Relaxed structures: P213 RhSi(100) on I4/mmm Ba2ZrO4(001)

4 cells of RhSi(100) on 5 of Ba2ZrO4(001), with [001] along [2-10]; the film is strained by −0.1% and −0.1% in the plane and +0.3% along its normal. The learned potential PET-MAD placed the film on the substrate, for up to three pairs of terminations. DFT then relaxed up to 6 Å on each side of the interface, with the rest of the substrate held and the rest of the film rigid, and the same atoms of each slab alone.

The interface (30 Ba, 60 O, 40 Rh, 40 Si and 15 Zr atoms), relaxed in r2SCAN+rVV10:
185
Lattice="4.1816 8.3632 0 -8.3632 4.1816 0 0 0 44.8" pbc="T T F"
O -4.193 4.186 7.243
O -0.012 4.186 7.243
O -4.193 8.367 7.243
O -0.012 8.367 7.243
O 4.17 8.367 7.243
Ba -2.087 2.093 7.361
Ba -6.269 6.275 7.361
Ba -2.087 6.275 7.361
Ba 2.094 6.275 7.361
Ba -2.087 10.457 7.361
Zr -0.003 0.002 9.307
O -4.188 2.093 9.313
O -0.007 2.093 9.313
O -6.277 4.179 9.31
Zr -4.185 4.184 9.307
O -2.095 4.179 9.31
Zr -0.003 4.184 9.307
O 2.086 4.179 9.31
O -4.188 6.275 9.313
O -0.007 6.275 9.313
Zr -4.185 8.366 9.307
O -2.095 8.36 9.31
Zr -0.003 8.366 9.307
O 2.086 8.36 9.31
O -4.188 10.457 9.313
Ba -2.094 2.091 11.315
Ba -6.276 6.273 11.315
Ba -2.094 6.273 11.315
Ba 2.088 6.273 11.315
Ba -2.094 10.454 11.315
O -0.005 0.008 11.457
O -4.187 4.19 11.457
O -0.005 4.19 11.457
O -4.187 8.371 11.457
O -0.005 8.371 11.457
O -2.091 2.091 13.92
O -6.272 6.272 13.92
O -2.091 6.272 13.92
O 2.091 6.272 13.92
O -2.091 10.454 13.92
Ba 0 0 14.056
Ba -4.182 4.182 14.056
Ba 0 4.182 14.056
Ba -4.182 8.363 14.056
Ba 0 8.363 14.056
O -4.182 2.091 16.039
Zr -2.091 2.091 16.039
O 0 2.091 16.039
O -6.272 4.182 16.039
O -2.091 4.182 16.039
O 2.091 4.182 16.039
Zr -6.272 6.272 16.039
O -4.182 6.272 16.039
Zr -2.091 6.272 16.039
O 0 6.272 16.039
Zr 2.091 6.272 16.039
O -2.091 8.363 16.039
O 2.091 8.363 16.039
O -4.182 10.454 16.039
Zr -2.091 10.454 16.039
Ba 0 0 18.021
Ba -4.182 4.182 18.021
Ba 0 4.182 18.021
Ba -4.182 8.363 18.021
Ba 0 8.363 18.021
O -2.091 2.091 18.157
O -6.272 6.272 18.157
O -2.091 6.272 18.157
O 2.091 6.272 18.157
O -2.091 10.454 18.157
O 0.103 4.181 20.595
O -4.271 4.3 20.625
O -0.064 8.296 20.569
O -4.202 8.37 20.706
O -4.123 12.439 20.677
Ba -2.08 2.093 20.779
Ba -6.303 6.229 20.782
Ba -2.061 6.243 20.767
Ba 2.054 6.298 20.77
Ba -2.067 10.508 20.776
O -4.187 2.095 22.593
O -2.088 4.194 22.647
O 0.011 2.073 22.682
O 0.002 6.266 22.7
Zr -4.183 8.366 22.691
Zr -0.018 8.365 22.722
O 2.093 8.358 22.658
O -6.29 4.18 22.831
Zr -4.198 4.196 22.791
Zr 0.025 4.182 22.753
O -2.125 8.358 22.827
Zr -4.182 12.531 22.811
O -6.23 8.368 22.896
O -4.192 6.312 22.959
O -4.179 10.424 22.969
Ba -2.125 2.099 24.655
O 0.067 8.377 24.724
O -4.126 3.955 24.786
O -0.053 4.154 24.759
Ba -2.017 6.139 24.761
Ba 2.043 6.452 24.82
Ba -1.98 10.398 24.831
O -0.135 0.157 24.919
Ba -6.429 6.298 24.855
O -4.01 8.429 25.438
Si -4.2 8.337 27.083
Rh -0.165 0.381 27.396
Rh -4.329 2.461 27.647
Rh 1.803 4.54 27.618
Si -6.145 4.232 27.703
Rh -2.313 6.638 27.693
Si -1.951 2.133 27.779
Si 0.062 6.354 27.755
Si 3.014 6.563 28.235
Si 0.842 2.414 28.279
Si -3.324 4.551 28.301
Si -1.202 8.713 28.301
Rh -5.075 6.357 28.361
Rh 1.247 8.367 28.442
Rh -2.961 10.464 28.355
Rh -0.895 4.218 28.482
Si -7.798 4.068 29.781
Si -5.677 8.291 29.812
Rh -1.054 1.698 29.885
Si -3.607 1.98 29.88
Rh -5.294 3.847 29.881
Rh 0.981 5.935 29.918
Si -1.533 6.183 29.911
Rh -3.215 8.05 29.87
Si -0.06 3.805 30.719
Si -4.259 5.941 30.677
Rh -6.721 6.147 30.732
Si 2.022 7.987 30.718
Rh -0.469 8.255 30.741
Si -2.183 10.094 30.685
Rh -4.641 10.343 30.707
Rh -2.572 4.045 30.752
Rh -0.201 0.265 32.183
Si -1.886 2.102 32.198
Rh -4.396 2.365 32.185
Si -6.082 4.2 32.201
Rh 1.897 4.457 32.18
Si 0.198 6.29 32.21
Rh -2.299 6.551 32.186
Si -3.98 8.382 32.182
Si 0.859 2.379 33.046
Si -3.323 4.47 33.046
Si 2.949 6.561 33.046
Si -1.232 8.652 33.046
Rh -0.842 4.221 33.059
Rh -5.023 6.312 33.059
Rh 1.249 8.403 33.059
Rh -2.932 10.493 33.059
Rh -1.107 1.731 34.495
Si -3.593 1.992 34.527
Rh -5.288 3.822 34.495
Si -7.775 4.083 34.527
Rh 0.984 5.913 34.495
Si -1.502 6.174 34.527
Rh -3.198 8.004 34.495
Si -5.684 8.265 34.527
Rh -2.559 4.071 35.333
Rh -6.74 6.162 35.333
Rh -0.468 8.252 35.333
Rh -4.65 10.343 35.333
Si -0.069 3.806 35.387
Si -4.25 5.897 35.387
Si 2.022 7.988 35.387
Si -2.16 10.079 35.387
Rh -0.175 0.31 36.805
Rh -4.357 2.401 36.805
Rh 1.915 4.491 36.805
Rh -2.266 6.582 36.805
Si -1.878 2.075 36.935
Si -6.06 4.166 36.935
Si 0.213 6.257 36.935
Si -3.969 8.348 36.935
Si 0.8 2.427 37.605
Rh -0.888 4.164 37.586
Si -3.382 4.518 37.605
Rh -5.07 6.255 37.586
Si 2.891 6.609 37.605
Rh 1.202 8.346 37.586
Si -1.291 8.7 37.605
Rh -2.979 10.437 37.586

The strained slab of P213 RhSi(100) alone (40 Rh and 40 Si atoms), relaxed in r2SCAN+rVV10:
80
Lattice="4.1816 8.3632 0 -8.3632 4.1816 0 0 0 23.04" pbc="T T F"
Rh -0.207 0.361 6.517
Rh -4.388 2.452 6.517
Rh 1.884 4.543 6.517
Rh -2.298 6.634 6.517
Si -2.005 2.138 6.56
Si -6.187 4.228 6.56
Si 0.086 6.319 6.56
Si -4.096 8.41 6.56
Si 0.867 2.429 7.175
Si -3.314 4.519 7.175
Si 2.958 6.61 7.175
Si -1.223 8.701 7.175
Rh -0.887 4.201 7.316
Rh -5.068 6.292 7.316
Rh 1.204 8.383 7.316
Rh -2.977 10.474 7.316
Si -3.627 2.003 8.746
Si -7.808 4.094 8.746
Si -1.536 6.185 8.746
Si -5.717 8.276 8.746
Rh -1.126 1.756 8.78
Rh -5.308 3.847 8.78
Rh 0.965 5.938 8.78
Rh -3.217 8.028 8.78
Si -0.093 3.827 9.602
Rh -2.575 4.071 9.628
Si -4.275 5.918 9.602
Rh -6.757 6.162 9.629
Si 1.998 8.008 9.602
Rh -0.485 8.252 9.628
Si -2.184 10.099 9.602
Rh -4.666 10.343 9.628
Rh -0.219 0.285 11.079
Si -1.908 2.118 11.097
Rh -4.401 2.376 11.079
Si -6.09 4.209 11.097
Rh 1.872 4.467 11.079
Si 0.183 6.3 11.097
Rh -2.31 6.558 11.079
Si -3.999 8.391 11.097
Si 0.841 2.389 11.943
Si -3.34 4.48 11.943
Si 2.932 6.571 11.943
Si -1.249 8.662 11.943
Rh -0.859 4.231 11.956
Rh -5.04 6.322 11.956
Rh 1.232 8.413 11.956
Rh -2.95 10.504 11.956
Rh -1.124 1.742 13.392
Si -3.61 2.003 13.424
Rh -5.306 3.833 13.392
Si -7.792 4.094 13.424
Rh 0.967 5.923 13.392
Si -1.519 6.184 13.424
Rh -3.215 8.014 13.392
Si -5.701 8.275 13.424
Rh -2.576 4.081 14.23
Rh -6.758 6.172 14.23
Rh -0.485 8.263 14.23
Rh -4.667 10.354 14.23
Si -0.086 3.817 14.284
Si -4.268 5.907 14.284
Si 2.005 7.998 14.284
Si -2.177 10.089 14.284
Rh -0.193 0.32 15.702
Rh -4.374 2.411 15.702
Rh 1.898 4.502 15.702
Rh -2.283 6.593 15.702
Si -1.895 2.086 15.832
Si -6.077 4.176 15.832
Si 0.196 6.267 15.832
Si -3.986 8.358 15.832
Si 0.783 2.437 16.502
Rh -0.906 4.175 16.483
Si -3.399 4.528 16.502
Rh -5.087 6.266 16.483
Si 2.874 6.619 16.502
Rh 1.185 8.356 16.483
Si -1.308 8.71 16.502
Rh -2.996 10.447 16.483
